Relaxed structures: P63/mcm Zr5Al3C(0001) on R-3m Bi2Te2Se(0001)

1 cell of Zr5Al3C(0001) on 4 of Bi2Te2Se(0001), with [2-1-10] along [1-210]; the film is strained by +3.8% and +3.8% in the plane and −4.0% along its normal. The learned potential PET-MAD placed the film on the substrate, for up to three pairs of terminations. DFT then relaxed up to 6 Å on each side of the interface, with the rest of the substrate held and the rest of the film rigid, and the same atoms of each slab alone.

The interface (15 Al, 24 Bi, 5 C, 12 Se, 24 Te and 25 Zr atoms), relaxed in r2SCAN+rVV10:
105
Lattice="8.6126 0 0 -4.3063 7.4588 0 0 0 56" pbc="T T F"
Te 0.008 0.005 6.967
Te 4.315 0.005 6.967
Te -2.145 3.734 6.967
Te 2.162 3.734 6.967
Bi 2.159 1.248 8.722
Bi 6.466 1.248 8.722
Bi 0.006 4.977 8.722
Bi 4.313 4.977 8.722
Se 0.005 2.49 10.573
Se 4.311 2.49 10.573
Se -2.148 6.219 10.573
Se 2.158 6.219 10.573
Bi 0 0 12.41
Bi 4.306 0 12.41
Bi -2.153 3.729 12.41
Bi 2.153 3.729 12.41
Te 2.153 1.243 14.168
Te 6.46 1.243 14.168
Te 0 4.973 14.168
Te 4.306 4.973 14.168
Te 0 2.486 17.273
Te 4.306 2.486 17.273
Te -2.153 6.216 17.273
Te 2.153 6.216 17.273
Bi 0 0 19.032
Bi 4.306 0 19.032
Bi -2.153 3.729 19.032
Bi 2.153 3.729 19.032
Se 2.153 1.243 20.878
Se 6.46 1.243 20.878
Se 0 4.973 20.878
Se 4.306 4.973 20.878
Bi 0 2.486 22.725
Bi 4.306 2.486 22.725
Bi -2.153 6.216 22.725
Bi 2.153 6.216 22.725
Te 0 0 24.483
Te 4.306 0 24.483
Te -2.153 3.729 24.483
Te 2.153 3.729 24.483
Te 2.153 1.243 27.588
Te 6.46 1.243 27.588
Te 0 4.973 27.588
Te 4.306 4.973 27.588
Bi 0 2.486 29.346
Bi 4.306 2.486 29.346
Bi -2.153 6.216 29.346
Bi 2.153 6.216 29.346
Se 6.463 3.702 31.041
Se -0.021 7.439 31.017
Se -4.146 7.352 31.262
Se 2.199 3.835 31.385
Bi 1.237 1.744 33.132
Bi 3.556 5.483 33.148
Bi 5.562 0.085 33.447
Bi -1.592 2.862 33.57
Te -1.995 6.276 35.511
Te 1.579 4.255 35.63
Te 7.519 0.608 35.963
Te 4.308 2.141 36.082
Zr 1.515 1.421 36.62
Zr 0.647 6.778 36.608
C 5.43 4.195 38.133
Al 0.261 4.096 38.221
Zr 6.354 2.274 38.34
Zr 3.306 3.997 38.342
Zr -2.113 5.982 38.474
Al 3.649 1.036 38.641
Al 3.641 7.151 38.553
Zr 1.083 1.716 39.6
C 5.419 4.148 39.602
Zr 1.065 6.465 39.626
Al 7.142 1.039 40.995
Zr 4.445 2.444 41.086
Zr -1.308 4.073 41.083
Al 1.934 4.077 41.096
Zr 4.428 5.74 41.088
Al -1.458 7.15 41.117
Zr 1.097 1.597 42.428
C 5.4 4.085 42.431
Zr 1.098 6.57 42.438
Al 3.668 1.094 43.776
Zr 6.354 2.427 43.775
Al 0.25 4.075 43.778
Zr 3.485 4.091 43.779
Zr -2.245 5.735 43.78
Al 3.682 7.084 43.781
Zr 1.099 1.597 45.105
C 5.403 4.085 45.14
Zr 1.097 6.571 45.097
Al 7.168 1.028 46.541
Zr 4.462 2.453 46.461
Zr -1.325 4.083 46.464
Al 1.878 4.088 46.542
Zr 4.463 5.719 46.462
Al -1.443 7.139 46.543
Zr 1.1 1.599 48.011
C 5.403 4.086 47.988
Zr 1.098 6.571 48.016
Zr 6.394 2.373 49.015
Zr 3.421 4.086 49.016
Zr -2.216 5.802 49.017
Al 3.686 1.111 49.081
Al 0.225 4.084 49.083
Al 3.687 7.06 49.078

The strained slab of P63/mcm Zr5Al3C(0001) alone (15 Al, 5 C and 25 Zr atoms), relaxed in r2SCAN+rVV10:
45
Lattice="8.6126 0 0 -4.3063 7.4588 0 0 0 25.6" pbc="T T F"
Zr 1.124 1.602 6.82
Zr 1.119 6.582 6.819
C 5.432 4.102 7.719
Al 3.664 1.036 8.103
Al 0.335 4.086 8.096
Al 3.66 7.14 8.105
Zr 6.447 2.284 8.22
Zr 3.35 4.072 8.222
Zr -2.137 5.906 8.22
C 5.432 4.101 9.26
Zr 1.1 1.604 9.409
Zr 1.128 6.553 9.411
Al 7.154 1.075 10.83
Zr 4.471 2.439 10.806
Zr -1.293 4.084 10.806
Al 1.953 4.08 10.834
Zr 4.476 5.728 10.808
Al -1.439 7.112 10.83
Zr 1.119 1.598 12.139
C 5.422 4.086 12.142
Zr 1.12 6.571 12.149
Al 3.69 1.095 13.488
Zr 6.376 2.428 13.486
Al 0.272 4.076 13.489
Zr 3.507 4.092 13.491
Zr -2.223 5.736 13.492
Al 3.704 7.085 13.492
Zr 1.121 1.598 14.817
Zr 1.119 6.572 14.809
C 5.426 4.087 14.851
Zr 4.484 2.455 16.172
Zr -1.303 4.084 16.175
Zr 4.485 5.72 16.173
Al 7.19 1.029 16.252
Al 1.9 4.09 16.254
Al -1.421 7.141 16.254
Zr 1.122 1.6 17.722
C 5.425 4.087 17.699
Zr 1.12 6.572 17.727
Zr 6.416 2.374 18.727
Zr 3.443 4.087 18.728
Zr -2.193 5.803 18.728
Al 3.708 1.112 18.792
Al 0.247 4.085 18.794
Al 3.709 7.061 18.79

The interface (15 Al, 24 Bi, 5 C, 12 Se, 24 Te and 25 Zr atoms), relaxed in r2SCAN+rVV10:
105
Lattice="8.6126 0 0 -4.3063 7.4588 0 0 0 56" pbc="T T F"
Te 0.008 0.005 6.815
Te 4.315 0.005 6.815
Te -2.145 3.734 6.815
Te 2.162 3.734 6.815
Bi 2.159 1.248 8.57
Bi 6.466 1.248 8.57
Bi 0.006 4.977 8.57
Bi 4.313 4.977 8.57
Se 0.005 2.49 10.421
Se 4.311 2.49 10.421
Se -2.148 6.219 10.421
Se 2.158 6.219 10.421
Bi 0 0 12.257
Bi 4.306 0 12.257
Bi -2.153 3.729 12.257
Bi 2.153 3.729 12.257
Te 2.153 1.243 14.016
Te 6.46 1.243 14.016
Te 0 4.973 14.016
Te 4.306 4.973 14.016
Te 0 2.486 17.12
Te 4.306 2.486 17.12
Te -2.153 6.216 17.12
Te 2.153 6.216 17.12
Bi 0 0 18.879
Bi 4.306 0 18.879
Bi -2.153 3.729 18.879
Bi 2.153 3.729 18.879
Se 2.153 1.243 20.725
Se 6.46 1.243 20.725
Se 0 4.973 20.725
Se 4.306 4.973 20.725
Bi 0 2.486 22.572
Bi 4.306 2.486 22.572
Bi -2.153 6.216 22.572
Bi 2.153 6.216 22.572
Te 0 0 24.331
Te 4.306 0 24.331
Te -2.153 3.729 24.331
Te 2.153 3.729 24.331
Te 2.153 1.243 27.435
Te 6.46 1.243 27.435
Te 0 4.973 27.435
Te 4.306 4.973 27.435
Bi 0 2.486 29.194
Bi 4.306 2.486 29.194
Bi -2.153 6.216 29.194
Bi 2.153 6.216 29.194
Se 6.448 3.655 30.997
Se 2.316 3.784 30.998
Se 8.395 0.159 31.072
Se 0.051 7.452 31.123
Bi 6.395 1.133 32.674
Bi 4.383 4.54 33.028
Bi -0.026 4.8 32.96
Bi -2.187 6.977 33.301
Te 2.157 6.061 34.578
Te -0.251 2.534 35.193
Te 4.016 1.817 35.837
Te -2.855 5.757 35.923
Zr 1.635 2.336 37.507
Zr -1.26 3.994 37.545
Zr 1.659 5.758 37.538
Al 7.551 1.031 37.558
Al 4.052 3.989 37.575
Al -1.052 7.005 37.621
Zr 5.002 1.523 38.611
C 0.694 4.041 38.616
Zr -3.69 6.516 38.582
Al 2.411 0.976 40.076
Zr -0.277 2.38 40.143
Zr 2.589 4.029 40.145
Al 5.766 4.017 40.081
Al 2.414 7.058 40.136
Zr -0.282 5.687 40.152
C 0.666 4.028 41.441
Zr 4.972 1.538 41.5
Zr -3.646 6.503 41.503
Al 7.542 1.036 42.848
Zr 1.615 2.369 42.847
Zr -1.254 4.033 42.852
Al 4.124 4.017 42.85
Zr 1.629 5.677 42.853
Al -1.057 7.026 42.853
Zr 4.974 1.539 44.205
C 0.663 4.027 44.199
Zr -3.643 6.512 44.196
Al 2.404 1.014 45.528
Zr -0.284 2.381 45.549
Al 5.803 4.028 45.533
Al 2.403 7.038 45.533
Zr 2.565 4.025 45.551
Zr -0.284 5.672 45.551
Zr 4.971 1.543 46.912
Zr -3.645 6.512 46.911
C 0.664 4.023 47.111
Al 7.529 1.004 48.231
Zr 1.711 2.215 48.178
Zr -1.427 4.027 48.18
Al 4.154 4.029 48.23
Zr 1.712 5.836 48.177
Al -1.079 7.047 48.217
C 0.665 4.027 48.639
Zr 4.958 1.538 49.533
Zr -3.631 6.522 49.532

The strained slab of P63/mcm Zr5Al3C(0001) alone (15 Al, 5 C and 25 Zr atoms), relaxed in r2SCAN+rVV10:
45
Lattice="8.6126 0 0 -4.3063 7.4588 0 0 0 25.6" pbc="T T F"
Al 3.889 4.229 6.719
Al -1.248 7.203 6.742
Al 7.334 1.2 6.832
Zr 1.428 2.523 6.867
Zr -1.493 4.209 6.872
Zr 1.449 5.929 6.871
Zr 4.721 1.763 7.848
Zr -3.804 6.664 7.849
C 0.465 4.226 7.897
Al 2.215 7.25 9.338
Al 2.206 1.197 9.373
Zr -0.486 2.577 9.435
Zr 2.374 4.229 9.42
Al 5.587 4.219 9.384
Zr -0.481 5.879 9.425
C 0.47 4.231 10.714
Zr 4.782 1.733 10.755
Zr -3.843 6.72 10.761
Al 7.346 1.233 12.11
Zr 1.419 2.566 12.108
Zr -1.45 4.23 12.113
Al 3.928 4.215 12.111
Zr 1.433 5.874 12.114
Al -1.253 7.223 12.114
Zr 4.778 1.736 13.466
C 0.467 4.224 13.46
Zr -3.839 6.709 13.457
Al 2.208 1.211 14.79
Zr -0.48 2.579 14.81
Zr 2.369 4.222 14.812
Al 5.607 4.225 14.794
Zr -0.48 5.869 14.812
Al 2.207 7.235 14.794
Zr 4.775 1.741 16.173
Zr -3.841 6.709 16.172
C 0.468 4.22 16.373
Zr 1.515 2.412 17.439
Zr -1.623 4.224 17.441
Zr 1.516 6.034 17.438
Al 7.333 1.201 17.493
Al 3.958 4.226 17.491
Al -1.275 7.244 17.478
C 0.469 4.224 17.9
Zr 4.762 1.735 18.794
Zr -3.827 6.72 18.794
